Relaxed structures from a DFT study of interstitial C at the coincidence interface of Si-terminated CoSi2(111) with N-terminated WC-type TaN(0001)

They can include metastable forms and reference structures, such as a clean host or a free molecule. Learned potentials proposed many of the starting structures, and made any amorphous part.

A periodic cell (CCo35N48Si70Ta36), relaxed in r2SCAN with the first 45 atoms held:
190
Lattice="9.3964 3.255 0 -7.5171 6.51 0 -0.7754 0.2275 25.0582" pbc="T T T"
Ta 1.243 6.477 20.294
Ta -1.62 7.061 20.345
Ta -4.402 7.584 20.32
Ta 0.317 9.251 20.282
Ta 0.34 1.654 20.4
Ta -2.516 2.176 20.389
Ta 5.021 3.206 20.403
Ta 2.19 3.766 20.399
Ta -0.641 4.386 20.411
Ta -3.502 4.877 20.402
Ta -6.312 5.417 20.385
Ta 4.037 5.917 20.4
N -1.221 1.073 21.616
N 5.325 4.849 21.649
N 1.466 8.096 21.562
N -2.223 3.815 21.657
N -5.101 4.271 21.656
N -0.349 6.086 21.668
N -5.903 7.038 21.727
N -1.121 8.677 21.718
N 3.455 2.626 21.77
N 0.604 3.313 21.799
N 2.375 5.402 21.755
N -3.159 6.54 21.75
Si 0.085 7.573 22.545
Si -4.241 7.507 22.83
Si 1.646 4.193 22.98
Si -0.588 0.895 23.198
Si -2.207 4.074 23.346
Si 5.314 4.475 23.313
Si 3.679 7.435 23.266
Co -2.213 6.383 23.612
Co -6.064 6.495 23.664
Co 6.92 2.899 23.793
Co 3.489 3.047 23.754
Co 1.75 6.306 23.801
Co -0.223 3.015 23.899
Co -4.011 3.235 24.411
Si -0.274 5.268 24.539
Si -4.089 5.486 24.519
Si 1.522 8.485 24.531
Si -2.158 1.924 24.7
Si 1.625 2.029 24.684
Si 3.479 5.184 24.723
Si -2.314 8.387 24.719
Si 7.899 2.759 1.044
Si -1.405 6.04 0.983
Si -5.232 6.08 0.986
Si 2.321 6.064 1.026
Si 0.449 2.792 1.103
Si 4.182 2.802 1.09
Si 6.021 5.953 1.457
Co -3.32 4.939 1.7
Co 0.435 4.974 1.772
Co 2.297 8.243 1.755
Co -1.445 1.66 1.886
Co 2.321 1.687 1.866
Co 4.125 4.932 1.933
Co -1.492 8.179 1.867
Si 0.441 0.616 2.638
Si -1.426 3.884 2.607
Si -3.353 7.093 2.632
Si 0.429 7.134 2.553
Si 4.139 7.168 2.611
Si 6.039 3.81 2.696
Si 2.255 3.855 2.656
Si -3.36 4.96 4.079
Si 0.404 4.956 4.096
Si 2.289 8.252 4.096
Si -1.503 1.68 4.182
Si 2.262 1.71 4.16
Si 4.118 4.959 4.208
Si -1.515 8.229 4.16
Co 0.415 7.157 4.813
Co -1.483 3.852 4.88
Co -3.4 7.133 4.931
Co 4.163 7.167 4.891
Co 0.39 0.639 4.954
Co 2.239 3.857 4.961
Co 5.985 3.88 4.986
Si -1.462 6.05 5.489
Si 2.266 6.071 5.606
Si 0.378 9.312 5.649
Si -5.281 6.06 5.728
Si 6.014 6.056 5.707
Si 0.373 2.787 5.758
Si 4.113 2.803 5.76
Si -1.512 3.85 7.143
Si 0.384 7.219 7.087
Si 2.226 3.86 7.237
Si 4.094 7.152 7.162
Si -3.51 7.25 7.211
Si 0.341 0.669 7.255
Si 5.952 3.908 7.266
Co -1.541 6.157 7.705
Co 2.238 6.084 7.885
Co 0.328 9.334 7.95
Co -3.419 2.85 8.078
Co -5.345 6.051 8.109
Co 0.33 2.834 8.195
Co 4.057 2.838 8.182
Si -3.337 5.067 8.3
Si 0.305 5.093 8.371
Si 4.056 5.018 8.738
Si -1.55 8.204 8.73
Si -1.575 1.677 8.817
Si 2.14 8.179 8.778
Si 2.207 1.694 8.954
Si -1.604 5.915 9.993
Si 2.119 5.958 10.142
Si 0.255 9.209 10.161
Si 5.868 5.784 10.322
Co -3.582 4.785 10.4
Si -5.568 5.978 10.362
Si 0.279 2.384 10.468
Si 4.072 2.532 10.459
Co 0.206 4.604 10.477
C 3.951 5.367 10.736
Co -1.44 7.983 11.045
Co -1.696 1.457 11.158
Co 1.857 7.971 11.175
Co 2.23 1.446 11.372
Si -1.795 3.801 11.527
Si -3.347 6.695 11.576
Si 4.046 7.149 11.564
Si 0.112 6.459 11.669
Si 5.988 3.591 12.036
Si 1.494 4.041 12.096
Co 3.723 4.035 12.123
Si -7.459 6.676 12.236
N -1.261 8.732 13.142
N -1.209 1.05 13.15
N -2.132 3.809 13.228
N -5.049 4.227 13.223
N 5.331 4.758 13.235
N 2.423 5.251 13.217
N -6.043 7.093 13.177
N 1.606 8.244 13.153
N -0.276 6.002 13.282
N -3.147 6.475 13.258
N 3.397 2.664 13.394
N 0.662 3.276 13.383
Ta -2.496 2.162 14.514
Ta -3.458 4.844 14.505
Ta -6.247 5.392 14.53
Ta 4.064 5.899 14.537
Ta 1.275 6.534 14.526
Ta -1.578 7.058 14.52
Ta -4.427 7.561 14.532
Ta 0.306 9.204 14.522
Ta 0.299 1.652 14.599
Ta 4.982 3.208 14.606
Ta -0.632 4.354 14.572
Ta 2.198 3.765 14.695
N -1.27 1.085 16.021
N -2.205 3.781 16.01
N -5.02 4.304 16.003
N 5.322 4.863 16.036
N -0.314 5.974 16.009
N -3.146 6.488 15.998
N -5.97 7.042 16.033
N 1.566 8.131 16.002
N -1.262 8.663 16.023
N 3.439 2.678 16.091
N 0.608 3.252 16.088
N 2.505 5.421 16.05
Ta -6.273 5.409 17.447
Ta 1.243 6.503 17.437
Ta -1.583 7.039 17.438
Ta 0.304 9.219 17.43
Ta 0.298 1.622 17.481
Ta -2.519 2.168 17.463
Ta 5.005 3.244 17.483
Ta 2.183 3.787 17.508
Ta -0.648 4.337 17.477
Ta -3.463 4.864 17.453
Ta 4.067 5.954 17.47
Ta -4.4 7.57 17.457
N 1.556 8.13 18.845
N -1.256 1.101 18.885
N 3.444 2.699 18.91
N 0.609 3.265 18.928
N -2.214 3.805 18.919
N -5.04 4.324 18.909
N 5.316 4.864 18.918
N 2.497 5.406 18.896
N -0.339 5.971 18.872
N -3.154 6.487 18.882
N -5.975 7.036 18.898
N -1.262 8.667 18.871

A slab (CCo35N48Si70Ta36), relaxed in r2SCAN with the first 45 atoms held:
190
Lattice="9.3964 3.255 0 -7.5171 6.51 0 0 0 36.38" pbc="T T F"
Ta 7.834 2.741 13.385
Ta 1.243 6.477 13.397
Ta -1.62 7.061 13.447
Ta -4.402 7.584 13.423
Ta 0.34 1.654 13.502
Ta 5.021 3.206 13.506
Ta 2.19 3.766 13.502
Ta -0.641 4.386 13.514
Ta -3.502 4.877 13.504
Ta 6.88 5.431 13.491
Ta 4.037 5.917 13.502
Ta 3.084 8.672 13.487
N -1.221 1.073 14.719
N 1.466 8.096 14.665
N -2.223 3.815 14.759
N 5.325 4.849 14.752
N -0.349 6.086 14.77
N -5.903 7.038 14.83
N 4.295 7.526 14.759
N -1.121 8.677 14.821
N 3.455 2.626 14.873
N 0.604 3.313 14.901
N 2.375 5.402 14.858
N -3.159 6.54 14.853
Si 0.085 7.573 15.648
Si -4.241 7.507 15.932
Si 1.646 4.193 16.083
Si -0.588 0.895 16.301
Si -2.207 4.074 16.448
Si 5.314 4.475 16.415
Si 3.679 7.435 16.369
Co -2.213 6.383 16.715
Co -6.064 6.495 16.767
Co 6.92 2.899 16.895
Co 3.489 3.047 16.857
Co 1.75 6.306 16.904
Co -0.223 3.015 17.001
Co 5.385 6.49 17.513
Si -0.274 5.268 17.642
Si -4.089 5.486 17.621
Si 1.522 8.485 17.634
Si -2.158 1.924 17.802
Si 5.203 1.877 17.822
Si 1.625 2.029 17.787
Si 3.479 5.184 17.825
C -4.713 5.961 6.058
N -4.972 4.619 6.309
N -3.423 6.409 6.307
N -5.747 6.856 6.302
N -1.211 1.049 6.492
N 3.427 2.699 6.528
N 0.655 3.201 6.499
N -2.218 3.802 6.536
N 5.312 4.95 6.5
N 2.514 5.488 6.493
N -0.403 5.951 6.488
N 1.558 8.138 6.513
N -1.337 8.644 6.483
Ta 7.769 2.691 7.538
Ta 1.191 6.491 7.544
Ta 0.34 1.586 7.593
Ta 5.001 3.296 7.563
Ta 2.188 3.837 7.562
Ta -0.611 4.306 7.566
Ta 6.91 5.396 7.566
Ta 4.066 6.018 7.598
Ta -1.647 7.027 7.579
Ta 3.129 1.171 7.68
Ta -3.396 4.818 7.691
Ta 3.027 8.644 7.678
N 1.546 0.539 9.136
N -1.262 1.097 9.131
N 0.606 3.247 9.14
N 5.302 4.881 9.141
N 2.5 5.415 9.133
N -0.338 5.964 9.123
N -3.153 6.501 9.136
N 4.366 7.587 9.143
N 1.534 8.127 9.141
N -1.273 8.669 9.118
N 3.431 2.724 9.159
N -2.2 3.784 9.167
Ta 7.812 2.714 10.532
Ta 1.234 6.499 10.536
Ta -1.585 7.047 10.544
Ta 3.113 1.079 10.564
Ta 0.295 1.631 10.565
Ta 4.998 3.253 10.564
Ta 2.177 3.793 10.567
Ta -0.645 4.336 10.572
Ta -3.467 4.872 10.586
Ta 6.874 5.424 10.573
Ta 4.056 5.956 10.572
Ta 3.113 8.673 10.568
N 1.539 0.535 12.002
N -1.253 1.104 11.986
N 6.248 2.164 11.972
N 3.44 2.711 12.005
N 0.613 3.265 12.02
N -2.211 3.805 12.028
N 5.311 4.868 12.02
N 2.492 5.403 11.992
N -0.343 5.971 11.975
N -3.157 6.495 11.993
N 4.349 7.581 12.021
N 1.546 8.129 11.951
Si -2.169 6.253 19.15
Si 3.427 3.012 19.249
Si 7.142 2.97 19.21
Si -6 6.29 19.152
Si 1.558 6.272 19.192
Si -0.305 3.008 19.265
Si 5.275 6.148 19.615
Co -4.085 5.133 19.863
Co 1.533 8.44 19.933
Co 1.572 1.896 20.031
Co 5.276 1.874 20.04
Co -0.325 5.188 19.956
Co 3.374 5.137 20.095
Co 7.21 5.128 20.057
Si -0.301 0.814 20.794
Si -2.176 4.093 20.782
Si 1.505 4.062 20.814
Si -4.1 7.286 20.789
Si -0.33 7.338 20.778
Si 3.384 7.362 20.782
Si 5.299 4.01 20.851
Si 1.547 1.896 22.336
Si 5.299 1.885 22.346
Si -4.093 5.149 22.259
Si -0.334 5.166 22.3
Si 1.54 8.418 22.286
Si 3.41 5.146 22.377
Si 7.18 5.145 22.36
Co -0.336 0.808 23.085
Co -2.219 4.077 23.065
Co 1.526 4.066 23.105
Co 5.295 4.059 23.122
Co -4.097 7.295 23.076
Co -0.323 7.328 23.074
Co 3.424 7.34 23.068
Si -0.35 2.98 23.847
Si -5.98 6.237 23.845
Si -2.207 6.237 23.835
Si 1.547 6.244 23.844
Si 5.299 6.245 23.839
Si 3.409 2.962 23.852
Si 7.184 2.976 23.853
Si -0.338 0.807 25.391
Si -2.215 4.064 25.38
Si 1.541 4.061 25.402
Si 5.301 4.058 25.413
Si -4.094 7.316 25.386
Si -0.332 7.318 25.384
Si 3.422 7.322 25.382
Co -0.339 2.976 26.147
Co -5.974 6.234 26.145
Co -2.211 6.233 26.137
Co 1.546 6.234 26.145
Co 5.302 6.234 26.143
Co 3.418 2.972 26.152
Co 7.184 2.973 26.154
Si 1.541 1.889 26.938
Si 5.303 1.888 26.935
Si -4.091 5.147 26.921
Si -0.334 5.145 26.929
Si 3.423 5.145 26.93
Si 7.182 5.144 26.929
Si 1.548 8.399 26.934
Si -0.337 2.977 28.45
Si -5.975 6.233 28.449
Si -2.214 6.232 28.444
Si 1.545 6.231 28.448
Si 5.301 6.232 28.45
Si 3.421 2.975 28.452
Si 7.182 2.975 28.454
Co 1.541 1.889 29.224
Co 5.303 1.887 29.222
Co -4.093 5.147 29.206
Co -0.335 5.147 29.216
Co 3.425 5.145 29.217
Co 7.18 5.145 29.215
Co 1.545 8.399 29.221
Si -0.338 0.805 29.876
Si -2.214 4.062 29.865
Si 1.544 4.061 29.873
Si 5.302 4.058 29.873
Si -4.094 7.314 29.872
Si -0.335 7.314 29.874
Si 3.425 7.315 29.868

A slab (CCo35N48Si70Ta36), relaxed in r2SCAN with the first 45 atoms held:
190
Lattice="9.3964 3.255 0 -7.5171 6.51 0 0 0 36.38" pbc="T T F"
Ta 7.834 2.741 13.385
Ta 1.243 6.477 13.397
Ta -1.62 7.061 13.447
Ta -4.402 7.584 13.423
Ta 0.34 1.654 13.502
Ta 5.021 3.206 13.506
Ta 2.19 3.766 13.502
Ta -0.641 4.386 13.514
Ta -3.502 4.877 13.504
Ta 6.88 5.431 13.491
Ta 4.037 5.917 13.502
Ta 3.084 8.672 13.487
N -1.221 1.073 14.719
N 1.466 8.096 14.665
N -2.223 3.815 14.759
N 5.325 4.849 14.752
N -0.349 6.086 14.77
N -5.903 7.038 14.83
N 4.295 7.526 14.759
N -1.121 8.677 14.821
N 3.455 2.626 14.873
N 0.604 3.313 14.901
N 2.375 5.402 14.858
N -3.159 6.54 14.853
Si 0.085 7.573 15.648
Si -4.241 7.507 15.932
Si 1.646 4.193 16.083
Si -0.588 0.895 16.301
Si -2.207 4.074 16.448
Si 5.314 4.475 16.415
Si 3.679 7.435 16.369
Co -2.213 6.383 16.715
Co -6.064 6.495 16.767
Co 6.92 2.899 16.895
Co 3.489 3.047 16.857
Co 1.75 6.306 16.904
Co -0.223 3.015 17.001
Co 5.385 6.49 17.513
Si -0.274 5.268 17.642
Si -4.089 5.486 17.621
Si 1.522 8.485 17.634
Si -2.158 1.924 17.802
Si 5.203 1.877 17.822
Si 1.625 2.029 17.787
Si 3.479 5.184 17.825
C -5.485 5.693 5.744
N -5.11 4.544 6.095
N -5.903 6.829 6.091
N 3.4 2.674 6.509
N 0.617 3.21 6.504
N -2.254 3.805 6.517
N 8.147 4.302 6.48
N 5.291 4.918 6.504
N 2.486 5.462 6.482
N -0.348 5.966 6.504
N -3.196 6.488 6.512
N 1.543 8.13 6.538
N -1.283 8.665 6.5
Ta 7.801 2.714 7.539
Ta 2.199 3.812 7.547
Ta 1.231 6.49 7.546
Ta 0.317 1.611 7.593
Ta -2.491 2.165 7.552
Ta 4.973 3.262 7.557
Ta -0.652 4.314 7.563
Ta 4.065 5.985 7.596
Ta -1.638 7.029 7.561
Ta -4.402 7.583 7.645
Ta -3.467 4.884 7.653
Ta 3.071 8.659 7.747
N 1.547 0.545 9.15
N -1.266 1.103 9.129
N 6.24 2.174 9.13
N 3.439 2.704 9.143
N 0.6 3.24 9.131
N 5.293 4.883 9.131
N 2.501 5.407 9.13
N -0.332 5.95 9.134
N 1.555 8.133 9.146
N -2.207 3.803 9.151
N -3.147 6.502 9.152
N 4.371 7.583 9.157
Ta 7.81 2.716 10.535
Ta 1.234 6.497 10.54
Ta -1.581 7.048 10.546
Ta 3.113 1.08 10.563
Ta 0.295 1.631 10.565
Ta 4.996 3.253 10.56
Ta 2.177 3.787 10.56
Ta -0.646 4.335 10.569
Ta -3.466 4.871 10.584
Ta 6.871 5.428 10.566
Ta 4.055 5.955 10.572
Ta 3.115 8.673 10.584
N 1.538 0.537 12.007
N -1.256 1.105 11.985
N 6.248 2.166 11.974
N 3.439 2.71 12.004
N 0.614 3.266 12.02
N -2.212 3.805 12.027
N 5.312 4.868 12.02
N 2.49 5.4 11.991
N -0.341 5.969 11.977
N -3.156 6.495 11.993
N 4.351 7.578 12.024
N 1.546 8.129 11.956
Si -2.169 6.253 19.15
Si 3.427 3.013 19.249
Si 7.142 2.97 19.21
Si -6 6.29 19.152
Si 1.558 6.272 19.192
Si -0.306 3.008 19.265
Si 5.275 6.149 19.615
Co -4.085 5.133 19.863
Co 1.533 8.441 19.933
Co 1.572 1.896 20.031
Co 5.275 1.874 20.04
Co -0.325 5.189 19.956
Co 3.374 5.137 20.095
Co 7.209 5.129 20.057
Si -0.301 0.815 20.794
Si -2.177 4.094 20.782
Si 1.504 4.062 20.814
Si -4.1 7.287 20.79
Si -0.33 7.339 20.778
Si 3.383 7.363 20.783
Si 5.299 4.011 20.851
Si 1.546 1.897 22.336
Si 5.299 1.886 22.346
Si -4.093 5.15 22.259
Si -0.334 5.167 22.3
Si 1.54 8.419 22.287
Si 3.409 5.147 22.378
Si 7.179 5.146 22.36
Co -0.337 0.809 23.085
Co -2.219 4.079 23.066
Co 1.526 4.067 23.105
Co 5.294 4.061 23.122
Co -4.097 7.296 23.077
Co -0.324 7.329 23.074
Co 3.424 7.341 23.068
Si -0.35 2.982 23.847
Si -5.981 6.239 23.846
Si -2.207 6.239 23.835
Si 1.546 6.245 23.844
Si 5.299 6.246 23.839
Si 3.409 2.963 23.852
Si 7.183 2.978 23.854
Si -0.339 0.81 25.391
Si -2.215 4.066 25.381
Si 1.54 4.064 25.402
Si 5.301 4.061 25.413
Si -4.094 7.319 25.386
Si -0.332 7.321 25.384
Si 3.422 7.324 25.382
Co -0.339 2.978 26.147
Co -5.974 6.237 26.145
Co -2.212 6.236 26.138
Co 1.545 6.237 26.145
Co 5.302 6.237 26.143
Co 3.418 2.975 26.152
Co 7.184 2.975 26.154
Si 1.54 1.892 26.938
Si 5.302 1.891 26.935
Si -0.334 5.148 26.929
Si 3.422 5.148 26.931
Si 7.181 5.147 26.929
Si -4.092 5.15 26.921
Si 1.547 8.402 26.935
Si -0.337 2.98 28.45
Si -5.976 6.236 28.45
Si -2.215 6.235 28.444
Si 1.544 6.234 28.448
Si 5.301 6.235 28.45
Si 3.42 2.978 28.453
Si 7.181 2.978 28.454
Co 1.541 1.893 29.225
Co 5.302 1.891 29.222
Co 3.424 5.148 29.218
Co 7.179 5.149 29.215
Co -4.094 5.15 29.207
Co -0.336 5.15 29.216
Co 1.544 8.402 29.221
Si -0.339 0.808 29.877
Si -2.215 4.065 29.865
Si 1.543 4.064 29.874
Si 5.301 4.061 29.873
Si -4.095 7.318 29.873
Si -0.336 7.318 29.875
Si 3.425 7.318 29.869

A slab (CCo35N48Si70Ta36), relaxed in r2SCAN with the first 45 atoms held:
190
Lattice="9.3964 3.255 0 -7.5171 6.51 0 0 0 36.38" pbc="T T F"
Ta 7.834 2.741 13.385
Ta 1.243 6.477 13.397
Ta -1.62 7.061 13.447
Ta -4.402 7.584 13.423
Ta 0.34 1.654 13.502
Ta 5.021 3.206 13.506
Ta 2.19 3.766 13.502
Ta -0.641 4.386 13.514
Ta -3.502 4.877 13.504
Ta 6.88 5.431 13.491
Ta 4.037 5.917 13.502
Ta 3.084 8.672 13.487
N -1.221 1.073 14.719
N 1.466 8.096 14.665
N -2.223 3.815 14.759
N 5.325 4.849 14.752
N -0.349 6.086 14.77
N -5.903 7.038 14.83
N 4.295 7.526 14.759
N -1.121 8.677 14.821
N 3.455 2.626 14.873
N 0.604 3.313 14.901
N 2.375 5.402 14.858
N -3.159 6.54 14.853
Si 0.085 7.573 15.648
Si -4.241 7.507 15.932
Si 1.646 4.193 16.083
Si -0.588 0.895 16.301
Si -2.207 4.074 16.448
Si 5.314 4.475 16.415
Si 3.679 7.435 16.369
Co -2.213 6.383 16.715
Co -6.064 6.495 16.767
Co 6.92 2.899 16.895
Co 3.489 3.047 16.857
Co 1.75 6.306 16.904
Co -0.223 3.015 17.001
Co 5.385 6.49 17.513
Si -0.274 5.268 17.642
Si -4.089 5.486 17.621
Si 1.522 8.485 17.634
Si -2.158 1.924 17.802
Si 5.203 1.877 17.822
Si 1.625 2.029 17.787
Si 3.479 5.184 17.825
C 3.142 2.553 5.012
N 3.499 2.74 6.143
N 1.55 0.561 6.508
N 6.218 2.17 6.501
N 0.628 3.24 6.516
N -2.208 3.799 6.527
N 8.121 4.343 6.517
N 5.29 4.865 6.52
N 2.507 5.399 6.508
N -0.329 5.962 6.509
N -3.149 6.527 6.504
N 4.371 7.591 6.522
N 1.548 8.136 6.505
Ta -1.591 7.054 7.543
Ta 0.3 1.626 7.564
Ta 7.791 2.709 7.554
Ta 2.165 3.801 7.649
Ta -0.625 4.33 7.582
Ta -3.471 4.899 7.585
Ta -6.273 5.436 7.572
Ta 6.857 5.413 7.582
Ta 4.053 5.955 7.567
Ta 1.246 6.484 7.56
Ta -4.408 7.571 7.64
Ta 5.001 3.256 7.66
N 6.248 2.18 9.136
N 3.427 2.708 9.126
N -2.213 3.795 9.147
N 8.129 4.349 9.149
N 2.478 5.41 9.146
N -0.336 5.96 9.141
N -3.17 6.496 9.145
N -5.961 7.04 9.146
N 1.551 8.133 9.12
N 0.611 3.269 9.156
N 5.319 4.87 9.157
N 4.367 7.584 9.156
Ta 7.819 2.715 10.536
Ta 1.233 6.504 10.539
Ta -1.588 7.047 10.546
Ta 3.112 1.079 10.558
Ta 0.298 1.631 10.568
Ta 4.996 3.251 10.574
Ta 2.178 3.79 10.575
Ta -0.65 4.339 10.575
Ta -3.469 4.87 10.575
Ta 6.877 5.428 10.576
Ta 4.056 5.957 10.575
Ta 3.114 8.67 10.558
N 1.539 0.534 12.001
N -1.254 1.105 11.989
N 6.25 2.165 11.976
N 3.439 2.708 12.011
N 0.612 3.267 12.023
N -2.214 3.808 12.031
N 5.312 4.867 12.024
N 2.49 5.402 11.995
N -0.342 5.972 11.977
N -3.158 6.495 11.991
N 4.35 7.582 12.018
N 1.55 8.131 11.953
Si -2.169 6.252 19.149
Si 3.427 3.011 19.249
Si 7.142 2.968 19.21
Si -6 6.289 19.152
Si 1.558 6.27 19.192
Si -0.305 3.006 19.265
Si 5.275 6.146 19.614
Co -4.085 5.131 19.863
Co 1.533 8.439 19.932
Co 1.572 1.894 20.031
Co 5.275 1.872 20.04
Co -0.325 5.187 19.956
Co 3.374 5.135 20.095
Co 7.21 5.126 20.057
Si -0.301 0.812 20.794
Si -2.177 4.092 20.782
Si 1.504 4.06 20.814
Si -4.1 7.284 20.789
Si -0.33 7.336 20.777
Si 3.383 7.361 20.782
Si 5.299 4.009 20.851
Si 1.546 1.893 22.336
Si 5.299 1.882 22.346
Si -4.093 5.146 22.258
Si -0.334 5.163 22.299
Si 1.54 8.415 22.286
Si 3.409 5.142 22.377
Si 7.179 5.141 22.36
Co -0.337 0.804 23.085
Co -2.219 4.074 23.065
Co 1.526 4.062 23.105
Co 5.294 4.056 23.121
Co -4.097 7.291 23.076
Co -0.324 7.324 23.074
Co 3.423 7.336 23.067
Si -0.35 2.977 23.847
Si -5.981 6.233 23.845
Si -2.207 6.234 23.835
Si 1.546 6.24 23.844
Si 5.299 6.242 23.838
Si 3.409 2.958 23.851
Si 7.183 2.973 23.853
Si -0.339 0.803 25.391
Si -2.215 4.059 25.38
Si 1.54 4.057 25.402
Si 5.3 4.053 25.413
Si -4.095 7.312 25.386
Si -0.332 7.314 25.384
Si 3.422 7.317 25.381
Co -0.34 2.971 26.147
Co -5.975 6.23 26.145
Co -2.212 6.228 26.137
Co 1.545 6.229 26.144
Co 5.302 6.229 26.143
Co 3.417 2.968 26.152
Co 7.184 2.968 26.153
Si 1.54 1.885 26.938
Si 5.302 1.884 26.934
Si -4.092 5.143 26.92
Si -0.334 5.141 26.928
Si 3.422 5.141 26.93
Si 7.181 5.14 26.929
Si 1.547 8.395 26.934
Si -0.338 2.972 28.449
Si -5.976 6.228 28.449
Si -2.215 6.228 28.443
Si 1.544 6.227 28.448
Si 5.301 6.228 28.449
Si 3.42 2.97 28.452
Si 7.181 2.971 28.453
Co 1.54 1.885 29.224
Co 5.302 1.883 29.221
Co -4.094 5.142 29.206
Co -0.336 5.142 29.215
Co 3.424 5.14 29.217
Co 7.179 5.141 29.215
Co 1.544 8.394 29.22
Si -0.339 0.8 29.876
Si -2.215 4.057 29.864
Si 1.543 4.056 29.873
Si 5.301 4.053 29.872
Si -4.095 7.31 29.872
Si -0.336 7.31 29.874
Si 3.424 7.31 29.868

A slab (CCo35N48Si70Ta36), relaxed in r2SCAN with the first 45 atoms held:
190
Lattice="9.3964 3.255 0 -7.5171 6.51 0 0 0 36.38" pbc="T T F"
Ta 7.834 2.741 13.385
Ta 1.243 6.477 13.397
Ta -1.62 7.061 13.447
Ta -4.402 7.584 13.423
Ta 0.34 1.654 13.502
Ta 5.021 3.206 13.506
Ta 2.19 3.766 13.502
Ta -0.641 4.386 13.514
Ta -3.502 4.877 13.504
Ta 6.88 5.431 13.491
Ta 4.037 5.917 13.502
Ta 3.084 8.672 13.487
N -1.221 1.073 14.719
N 1.466 8.096 14.665
N -2.223 3.815 14.759
N 5.325 4.849 14.752
N -0.349 6.086 14.77
N -5.903 7.038 14.83
N 4.295 7.526 14.759
N -1.121 8.677 14.821
N 3.455 2.626 14.873
N 0.604 3.313 14.901
N 2.375 5.402 14.858
N -3.159 6.54 14.853
Si 0.085 7.573 15.648
Si -4.241 7.507 15.932
Si 1.646 4.193 16.083
Si -0.588 0.895 16.301
Si -2.207 4.074 16.448
Si 5.314 4.475 16.415
Si 3.679 7.435 16.369
Co -2.213 6.383 16.715
Co -6.064 6.495 16.767
Co 6.92 2.899 16.895
Co 3.489 3.047 16.857
Co 1.75 6.306 16.904
Co -0.223 3.015 17.001
Co 5.385 6.49 17.513
Si -0.274 5.268 17.642
Si -4.089 5.486 17.621
Si 1.522 8.485 17.634
Si -2.158 1.924 17.802
Si 5.203 1.877 17.822
Si 1.625 2.029 17.787
Si 3.479 5.184 17.825
N 2.419 5.396 4.762
Ta 2.459 3.904 5.941
Ta 1.53 6.594 5.941
N 3.728 2.536 6.343
N 0.752 3.19 6.301
N -0.254 6.097 6.294
N 1.677 8.458 6.33
N 1.663 0.63 6.57
N -1.151 1.211 6.596
N 5.321 4.912 6.587
N -2.982 6.482 6.595
N 4.398 7.575 6.584
N -1.127 8.681 6.558
N -1.852 3.923 6.782
Ta -0.18 4.496 7.536
Ta 0.396 1.732 7.616
Ta 7.898 2.785 7.624
Ta 5.063 3.238 7.61
C 2.178 5.309 7.621
Ta -6.241 5.476 7.605
Ta -1.438 7.03 7.596
Ta -4.293 7.589 7.636
Ta -2.482 2.217 7.694
Ta -3.405 4.869 7.694
Ta 4.124 5.989 7.691
N 2.418 5.389 9.042
N -0.392 5.933 9.147
N 1.585 8.242 9.143
N 1.573 0.555 9.167
N -1.281 1.123 9.189
N 6.273 2.177 9.156
N 3.522 2.647 9.162
N 0.548 3.243 9.164
N 5.318 4.894 9.192
N -3.149 6.47 9.192
N 4.383 7.582 9.19
N -2.313 3.761 9.291
Ta 2.187 3.77 10.482
Ta 1.229 6.527 10.452
Ta 0.306 1.644 10.582
Ta 7.831 2.725 10.553
Ta 4.999 3.243 10.58
Ta -0.667 4.33 10.552
Ta -3.481 4.868 10.627
Ta 6.861 5.424 10.627
Ta 4.038 5.952 10.586
Ta -1.573 7.042 10.559
Ta -4.387 7.592 10.57
Ta 3.111 8.684 10.57
N 1.552 8.126 11.945
N 1.541 0.537 12.015
N -1.243 1.108 12.01
N 3.439 2.712 11.999
N 0.62 3.273 12.013
N 5.3 4.869 12.042
N 2.471 5.396 11.963
N -0.332 5.971 11.968
N -3.15 6.5 12.011
N 4.34 7.572 12.037
N -1.264 8.674 11.988
N -2.211 3.81 12.051
Si -2.168 6.252 19.149
Si 3.427 3.011 19.248
Si 7.143 2.968 19.21
Si -5.999 6.288 19.152
Si 1.558 6.27 19.192
Si -0.305 3.006 19.265
Si 5.276 6.145 19.614
Co -4.085 5.13 19.862
Co 1.534 8.438 19.932
Co 1.573 1.894 20.031
Co 5.276 1.871 20.04
Co -0.324 5.186 19.956
Co 3.375 5.135 20.095
Co 7.21 5.126 20.057
Si -0.3 0.811 20.794
Si -2.176 4.091 20.782
Si 1.505 4.059 20.815
Si -4.1 7.283 20.789
Si -0.329 7.336 20.777
Si 3.384 7.36 20.782
Si 5.3 4.008 20.851
Si 1.547 1.892 22.336
Si 5.3 1.881 22.346
Si -4.092 5.145 22.258
Si -0.333 5.162 22.299
Si 1.541 8.414 22.286
Si 3.41 5.142 22.377
Si 7.18 5.141 22.36
Co -0.336 0.804 23.085
Co -2.219 4.073 23.065
Co 1.527 4.062 23.105
Co 5.295 4.055 23.122
Co -4.096 7.291 23.076
Co -0.323 7.324 23.074
Co 3.424 7.336 23.067
Si -0.349 2.976 23.847
Si -5.98 6.233 23.845
Si -2.206 6.233 23.835
Si 1.547 6.24 23.844
Si 5.3 6.241 23.838
Si 3.41 2.958 23.851
Si 7.184 2.972 23.853
Si -0.337 0.803 25.391
Si -2.214 4.059 25.38
Si 1.541 4.056 25.402
Si 5.302 4.053 25.413
Si -4.093 7.312 25.386
Si -0.331 7.314 25.384
Si 3.423 7.317 25.382
Co -0.338 2.971 26.147
Co -5.973 6.229 26.145
Co -2.211 6.228 26.137
Co 1.546 6.229 26.144
Co 5.303 6.229 26.143
Co 3.419 2.967 26.152
Co 7.185 2.968 26.153
Si 1.541 1.884 26.938
Si 5.303 1.883 26.935
Si -4.091 5.142 26.921
Si -0.333 5.14 26.929
Si 3.424 5.14 26.93
Si 7.182 5.139 26.929
Si 1.549 8.395 26.934
Si -0.336 2.971 28.45
Si -5.974 6.228 28.449
Si -2.214 6.227 28.444
Si 1.546 6.226 28.448
Si 5.302 6.227 28.449
Si 3.421 2.97 28.452
Si 7.183 2.97 28.454
Co 1.542 1.884 29.224
Co 5.303 1.882 29.222
Co -4.092 5.141 29.206
Co -0.334 5.141 29.215
Co 3.425 5.139 29.217
Co 7.18 5.14 29.215
Co 1.546 8.394 29.22
Si -0.338 0.799 29.876
Si -2.214 4.057 29.865
Si 1.544 4.056 29.873
Si 5.303 4.053 29.872
Si -4.094 7.309 29.872
Si -0.334 7.309 29.874
Si 3.426 7.31 29.868
